Relaxed structures from a DFT study of the hcp Ru(0001) / about 10 Å of melt-quenched Ta3SiN2 / hcp Ru(0001) junction

They can include metastable forms and reference structures, such as a clean host or a free molecule. Learned potentials proposed many of the starting structures, and made any amorphous part.

One of the parted halves (N4Ru60Si4Ta6), relaxed in r2SCAN with the first 24 atoms held:
74
Lattice="9.3681 0 0 -4.6841 8.113 0 0 0 42" pbc="T T F"
Ru 3.123 0 6.5
Ru 7.807 0 6.5
Ru 0.781 1.352 6.5
Ru 5.465 1.352 6.5
Ru -1.561 2.704 6.5
Ru 3.123 2.704 6.5
Ru 0.781 4.057 6.5
Ru 5.465 4.057 6.5
Ru -1.561 5.409 6.5
Ru 3.123 5.409 6.5
Ru -3.903 6.761 6.5
Ru 0.781 6.761 6.5
Ru 0 0 8.631
Ru 4.684 0 8.631
Ru 2.342 1.352 8.631
Ru 7.026 1.352 8.631
Ru 0 2.704 8.631
Ru 4.684 2.704 8.631
Ru -2.342 4.057 8.631
Ru 2.342 4.057 8.631
Ru 0 5.409 8.631
Ru 4.684 5.409 8.631
Ru -2.342 6.761 8.631
Ru 2.342 6.761 8.631
Ru 0.776 1.365 10.746
Ru 5.469 1.349 10.764
Ru 3.122 2.7 10.757
Ru 7.8 2.709 10.767
Ru 0.77 4.064 10.767
Ru 5.468 4.058 10.752
Ru -1.557 5.404 10.773
Ru 3.11 5.401 10.755
Ru -3.896 6.755 10.754
Ru 0.772 6.761 10.762
Ru -1.566 8.11 10.76
Ru 3.123 8.104 10.762
Ru 0.012 0.001 12.84
Ru 4.673 0.005 12.881
Ru 7.043 1.339 12.87
Ru 2.342 1.355 12.879
Ru -0.026 2.736 12.89
Ru 4.697 2.703 12.87
Ru 2.327 4.039 12.863
Ru 7.014 4.055 12.921
Ru 0.008 5.428 12.946
Ru 4.667 5.408 12.851
Ru -2.33 6.738 12.874
Ru 2.323 6.757 12.885
Ru 0.772 1.405 14.918
Ru 5.506 1.345 14.978
Ru 3.199 2.621 15.019
Ru 5.415 4.053 14.975
Ru 3.109 5.405 14.963
Ru 5.467 6.733 14.978
Ru -1.606 8.098 15.021
Ru 3.174 8.054 14.995
Ru 7.761 2.671 15.068
Ru 0.764 4.082 15.099
Ru -1.568 5.366 15.141
Ru 0.801 6.834 15.101
Si 0.236 0.142 16.828
Si 2.099 1.52 16.937
Si 2.477 3.922 16.86
Si -0.76 3.917 16.99
Ta 4.41 0.689 17.308
Ta 6.12 3.526 17.322
Ta -2.314 6.468 17.303
Ta 7.093 0.514 17.362
Ta 3.999 5.975 17.362
Ta 0.835 6.008 17.455
N 5.684 5.256 18.177
N -0.676 7.064 18.232
N 5.791 1.815 18.255
N 2.443 6.853 18.265

One of the parted halves (N14Ru60Si5Ta21), relaxed in r2SCAN with the first 24 atoms held:
100
Lattice="9.3681 0 0 -4.6841 8.113 0 0 0 42" pbc="T T F"
Ru 3.499 0.845 33.153
Ru 8.183 0.845 33.153
Ru 1.157 2.197 33.153
Ru 5.841 2.197 33.153
Ru -1.186 3.55 33.153
Ru 3.499 3.55 33.153
Ru 1.157 4.902 33.153
Ru 5.841 4.902 33.153
Ru -1.186 6.254 33.153
Ru 3.499 6.254 33.153
Ru -3.528 7.606 33.153
Ru 1.157 7.606 33.153
Ru 0.376 0.845 35.284
Ru 5.06 0.845 35.284
Ru 2.718 2.197 35.284
Ru 7.402 2.197 35.284
Ru 0.376 3.55 35.284
Ru 5.06 3.55 35.284
Ru -1.966 4.902 35.284
Ru 2.718 4.902 35.284
Ru 0.376 6.254 35.284
Ru 5.06 6.254 35.284
Ru -1.966 7.606 35.284
Ru 2.718 7.606 35.284
N 1.347 1.665 18.935
N 3.701 3.768 19.026
Si -0.28 7.811 19.242
N 8.294 0.634 19.577
Ta -3.804 7.921 19.731
Ta 6.461 1.361 19.757
Ta 3.034 1.994 19.753
N 7.248 3.409 19.78
N 0.637 4.445 19.868
Ta 5.376 4.424 19.901
Ta -0.205 2.518 20.128
Ta -1.121 5.338 20.088
Ta 2.625 4.989 20.23
N 4.404 6.247 20.35
Si -1.74 7.652 21.173
N 2.42 3.164 21.373
Ta 3.386 7.76 21.51
N 6.382 1.195 21.633
Ta 0.648 7.552 21.761
N 2.01 6.015 22.006
Ta 6.949 3.34 22.051
Ta 0.733 4.328 22.142
Ta -3.477 6.101 22.155
Ta 1.893 1.381 22.481
Ta 3.967 3.763 22.581
Si -0.415 2.08 22.816
N -2.137 5.016 23.378
N 5.507 2.779 23.53
N 4.346 5.456 23.565
N 3.015 7.827 23.577
N 0.414 7.976 23.823
Ta -1.335 6.869 24.127
Ta 1.791 6.269 24.25
Ta 6.808 1.303 24.384
Ta 4.063 1.626 24.532
Ta 4.695 7.299 24.451
Ta -0.701 4.059 24.605
Si 2.031 3.594 24.722
Ta 5.772 4.492 24.794
Si 1.678 1.004 24.987
Ru 0.347 6.192 26.633
Ru -1.946 7.628 26.602
Ru 7.381 2.26 26.667
Ru 2.7 4.96 26.698
Ru 2.712 7.593 26.677
Ru 0.305 0.768 26.844
Ru 5.171 0.858 26.809
Ru 2.725 2.226 26.812
Ru 0.452 3.516 26.792
Ru -1.938 4.939 26.809
Ru 5.068 6.228 26.846
Ru 5.005 3.448 26.892
Ru 1.161 4.922 28.845
Ru 3.509 0.83 28.89
Ru 8.154 0.862 28.9
Ru 5.867 2.181 28.92
Ru -1.17 3.552 28.909
Ru 3.471 3.572 28.943
Ru 5.853 4.888 28.942
Ru -1.183 6.288 28.889
Ru 3.495 6.252 28.886
Ru -3.513 7.607 28.9
Ru 1.155 7.568 28.87
Ru 1.141 2.173 28.951
Ru 0.371 0.838 31.036
Ru 5.067 0.834 31.021
Ru 2.721 2.19 31.024
Ru 7.408 2.206 31.029
Ru 5.059 3.543 31.031
Ru 0.384 3.557 31.016
Ru -1.954 4.91 31.023
Ru 2.711 4.912 31.024
Ru 0.374 6.251 31.014
Ru 5.055 6.258 31.024
Ru -1.964 7.605 31.023
Ru 2.714 7.601 31.004
